Relaxed crystal structures

BaCuSb (P63/mmc), relaxed in HSEsol:
{"group": "P6_3/mmc", "cell": {"a": 4.574, "c": 9.389}, "sites": [["Ba", "2a", 0, 0, 0], ["Cu", "2c", "1/3", "2/3", 0.25], ["Sb", "2d", "1/3", "2/3", 0.75]]}

Na2CuSb (Cmcm), relaxed in HSEsol:
{"group": "Cmcm", "cell": {"a": 9.232, "b": 7.606, "c": 5.495}, "sites": [["Na", "8g", 0.1751, 0.647, 0.25], ["Cu", "4a", 0, 0, 0], ["Sb", "4c", 0, 0.2732, 0.25]]}

Cs3Cu3Sb2 (R-3m), relaxed in HSEsol:
{"group": "R-3m", "cell": {"a": 6.537, "c": 21.951}, "sites": [["Cs", "3b", 0, 0, 0.5], ["Cs", "6c", 0, 0, 0.0861], ["Cu", "9e", 0.5, 0, 0], ["Sb", "6c", 0, 0, 0.2589]]}

CsCu2Sb (I41/amd), relaxed in HSEsol:
{"group": "I4_1/amd", "origin": 2, "cell": {"a": 5.772, "c": 15.828}, "sites": [["Sb", "4a", 0, 0.75, 0.125], ["Cs", "4b", 0, 0.25, 0.375], ["Cu", "8c", 0, 0, 0]]}

Cs3Cu3Sb2 (P-3m1), relaxed in HSEsol:
{"group": "P-3m1", "cell": {"a": 6.708, "c": 8.432}, "sites": [["Cs", "1a", 0, 0, 0], ["Cs", "2d", "1/3", "2/3", 0.652], ["Cu", "3e", 0.5, 0, 0], ["Sb", "2d", "1/3", "2/3", 0.1883]]}

Cs3Cu3Sb2 (C2/m), relaxed in HSEsol:
{"group": "C2/m", "cell": {"a": 13.775, "b": 4.454, "c": 10.529, "beta": 117.27}, "sites": [["Cs", "2d", 0, 0.5, 0.5], ["Cs", "4i", 0.6599, 0, 0.2317], ["Cu", "2a", 0, 0, 0], ["Cu", "4i", 0.7029, 0, 0.9445], ["Sb", "4i", 0.9054, 0, 0.1532]]}

Cs2CuSb (P3121), relaxed in HSEsol:
{"group": "P3_121", "cell": {"a": 8.911, "c": 6.968}, "sites": [["Cs", "6c", 0.2572, 0.4242, 0.1925], ["Cu", "3b", 0.9215, 0, "5/6"], ["Sb", "3a", 0.2807, 0, "1/3"]]}

Cs2CuSb (Cmcm), relaxed in HSEsol:
{"group": "Cmcm", "cell": {"a": 10.405, "b": 14.8, "c": 4.441}, "sites": [["Cs", "8g", 0.2918, 0.1339, 0.25], ["Cu", "4c", 0, 0.0374, 0.25], ["Sb", "4c", 0, 0.8624, 0.25]]}
